Relaxed structures from a DFT study of an O vacancy near the interface of amorphous HfO2 on amorphous In3GaZn2O8

They can include metastable forms and reference structures, such as a clean host or a free molecule. Learned potentials proposed many of the starting structures, and made any amorphous part.

A reaction's end (Ga10H2Hf40In30O159Zn20, charge +2), relaxed in HSE06:
261
Lattice="11 0 0 0 11 0 0 0 26.6804" pbc="T T T"
O 4.377 5.772 0.341
In 1.737 9.243 0.292
O 5.081 0.003 0.532
O 3.496 8.279 0.732
Ga 0.84 4.071 0.754
O 10.521 5.388 0.916
In 9.65 1.818 0.955
Zn 5.082 1.867 1.098
O 0.426 7.776 1.123
O 7.041 5.3 1.426
Zn 6.92 7.392 1.437
O 7.461 9.665 1.479
O 8.876 7.351 1.575
In 9.64 9.393 1.804
O 0.606 2.588 1.91
O 0.723 10.196 1.932
In 1.899 0.935 1.968
O 1.954 5.053 1.974
In 4.857 9.509 1.974
In 3.677 6.514 2.114
Zn 7.235 0.397 2.315
In 8.907 5.269 2.341
O 3.569 2.147 2.418
Zn 5.944 4.121 2.437
Ga 0.752 6.453 2.406
O 9.259 0.407 2.481
O 6.442 2.267 2.515
O 9.179 3.208 2.76
O 5.394 7.619 2.772
O 3.127 10.4 2.953
Zn 3.032 3.805 3.272
O 2.139 7.337 3.285
O 4.614 5.025 3.453
O 5.785 10.689 3.559
O 10.515 5.948 3.658
In 1.571 9.227 3.746
Zn 4.249 0.862 3.816
Zn 7.785 2.426 3.944
O 10.288 9.091 3.904
In 0.001 3.381 3.977
O 7.914 5.633 4.228
O 0.666 1.304 4.295
In 9.967 0.116 4.516
In 5.777 6.569 4.655
In 9.248 7.381 4.664
O 1.858 3.941 4.778
O 8.027 0.659 4.922
O 7.287 8.077 4.897
In 6.636 9.917 5.322
O 3.485 1.338 5.467
O 7.082 3.083 5.647
O 9.813 3.692 5.635
O 3.861 6.88 5.742
Ga 8.1 4.648 5.827
O 1.878 9.181 5.81
In 1.538 1.248 6.223
In 2.604 5.246 6.198
O 6.321 5.474 6.325
O 4.748 9.698 6.362
O 10.704 0.036 6.526
O 9.9 7.925 6.548
Ga 3.397 8.428 6.599
Zn 5.503 3.58 6.808
Ga 4.256 0.416 6.861
In 7.627 1.418 6.899
Zn 0.314 9.169 6.964
O 7.453 10.363 7.193
O 5.574 1.565 7.377
O 8.796 5.318 7.445
O 3.815 4.192 7.455
O 1.02 5.526 7.46
In 10.564 3.992 7.641
O 2.729 0.358 7.86
O 0.844 2.297 7.915
Ga 9.13 7.062 7.926
O 9.083 2.283 8.032
Zn 6.455 6.021 8.13
O 2.956 8.094 8.416
In 10.316 0.554 8.543
O 7.532 7.572 8.731
O 6.352 4.039 8.764
O 0.521 9.727 8.885
Zn 1.395 6.672 8.981
In 7.027 9.672 9.064
O 10.379 7.003 9.286
Zn 5.42 1.342 9.376
Zn 2.124 2.043 9.354
In 2.644 9.941 9.447
In 4.342 4.457 9.467
O 4.972 10.415 9.564
O 7.287 1.206 9.724
In 8.04 3.29 9.658
O 5.307 6.398 9.731
O 9.055 10.011 9.709
O 10.002 4.23 9.788
O 4.002 2.479 9.907
O 2.687 5.608 10.195
Ga 10.507 8.764 10.257
O 10.392 1.207 10.483
In 3.713 7.355 10.64
O 2.299 0.523 10.717
Ga 9.737 5.891 10.773
O 1.298 7.861 10.763
In 6.938 7.083 11.013
O 7.918 5.273 11.089
O 6.604 9.106 11.133
In 8.527 0.518 11.228
O 1.627 3.013 11.157
O 9.12 7.638 11.316
O 3.509 9.177 11.507
Ga 5.117 10.162 11.523
In 10.597 3.023 11.567
Zn 0.734 0.359 11.784
O 8.49 2.679 11.758
In 3.553 1.939 11.928
O 10.797 9.656 12.036
In 2.044 4.815 12.057
O 5.433 0.91 12.224
O 4.02 4.04 12.203
O 10.773 5.198 12.198
O 5.138 6.811 12.435
Zn 7.691 4.112 12.626
In 1.314 8.329 12.79
O 8.104 10.685 13.045
O 10.832 1.49 13.095
In 9.077 8.748 13.081
Ga 4.871 5.2 13.286
O 2.175 6.452 13.443
O 2.607 1.005 13.545
O 5.158 9.896 13.652
O 1.213 3.911 13.943
O 6.424 4.394 13.888
O 7.557 7.638 13.881
O 10.629 7.572 13.923
Zn 5.706 8.065 13.872
Hf 6.334 0.433 14.21
Hf 0.137 5.662 14.285
Zn 3.348 10.382 14.327
Zn 9.744 0.678 14.575
Hf 1.181 2.014 14.648
O 2.229 8.778 14.665
O 4.195 5.306 15.025
O 5.191 1.956 15.082
O 9.365 5.168 15.103
O 8.049 0.482 15.377
Zn 7.91 6.574 15.388
Hf 3.053 7.01 15.411
O 0.466 10.979 15.37
O 10.355 2.41 15.503
O 4.848 7.972 15.644
Hf 5.711 3.924 15.816
O 1.272 6.07 15.976
O 2.416 2.366 16.227
O 5.854 10.78 16.181
O 3.12 10.729 16.281
O 7.402 2.823 16.392
Hf 9.243 3.663 16.518
O 6.71 5.508 16.493
Hf 1.342 9.82 16.671
Hf 4.313 1.216 16.859
H 9.968 6.571 16.976
O 7.675 7.941 16.966
Hf 5.808 8.92 17.166
Hf 7.735 0.887 17.306
O 2.573 7.85 17.341
O 4.578 3.415 17.37
O 10.878 8.398 17.405
H 9.723 6.055 17.496
O 0.117 4.102 17.556
O 9.445 10.727 17.678
Hf 2.005 3.329 17.908
Hf 0.879 6.633 17.923
O 8.692 4.776 18.137
O 9.225 2.134 18.192
O 5.915 1.276 18.323
Hf 9.031 8.828 18.317
Hf 7.042 6.047 18.415
O 5.363 7.419 18.47
O 4.52 9.893 18.515
O 7.213 10.016 18.489
O 1.27 10.754 18.463
O 3.333 1.871 18.677
O 2.217 5.169 18.783
O 0.871 2.193 19.141
Hf 10.473 0.594 19.237
Hf 10.092 3.725 19.448
O 5.989 4.785 19.363
Hf 5.212 2.987 19.486
O 8.376 7.228 19.491
Hf 3.687 8.176 19.46
O 10.736 5.895 19.555
O 1.541 7.696 19.732
O 10.047 9.492 19.964
Hf 5.894 10.716 20.028
Hf 2.481 0.702 20.122
O 6.815 2.421 20.51
O 4.504 1.044 20.73
O 9.815 1.986 20.682
O 8.688 4.541 20.671
Hf 1.563 5.752 20.748
O 3.643 6.577 20.718
O 2.696 9.73 20.736
O 5.062 9.051 20.918
O 0.609 0.206 21.01
O 0.473 4.01 21.076
O 4.283 3.697 21.176
Hf 9.318 6.36 21.163
Hf 0.695 9.098 21.22
O 7.339 10.618 21.353
O 2.283 1.937 21.745
O 0.145 6.992 21.892
Hf 7.515 3.479 21.981
Hf 0.286 2.142 22.116
O 8.057 7.615 22.104
Hf 4.43 5.497 22.287
O 6.44 5.201 22.397
O 2.283 5.632 22.612
Hf 3.906 9.146 22.637
Hf 4.155 2.154 22.682
Hf 8.214 9.53 22.674
O 1.972 8.578 22.831
O 10.235 9.406 22.79
O 4.213 0.043 23.131
O 8.896 5.36 23.053
O 6.216 2.358 23.238
O 8.934 2.614 23.253
O 4.814 7.383 23.287
O 0.594 0.683 23.728
O 4.067 4.043 23.669
O 0.448 3.254 23.831
Hf 7.295 6.584 23.814
Hf 1.376 6.893 23.883
O 8.635 10.916 24.241
O 7.298 8.644 24.273
O 3.219 1.821 24.576
Hf 9.74 4.222 24.555
Hf 7.553 1.699 24.664
Hf 10.523 10.249 24.708
O 6.152 0.2 24.939
O 10.956 5.917 24.919
O 3.769 9.204 24.856
O 5.78 5.812 25.002
O 2.831 6.324 25.089
Hf 4.145 0.12 25.284
Hf 1.186 1.9 25.274
O 0.612 8.515 25.254
O 8.043 3.514 25.448
O 8.45 6.232 25.473
Hf 3.862 4.341 25.634
Hf 4.524 7.399 25.612
Hf 7.311 9.904 26.093
O 10.871 0.56 26.205
O 10.599 3.118 26.206
O 9.314 9.15 26.217
O 2.171 3.514 26.284
Zn 6.774 4.678 26.306
O 5.282 3.186 26.41
Hf 10.043 7.114 26.376
O 2.401 0.29 26.526
O 7.973 0.97 26.618
O 6.071 8.306 26.573
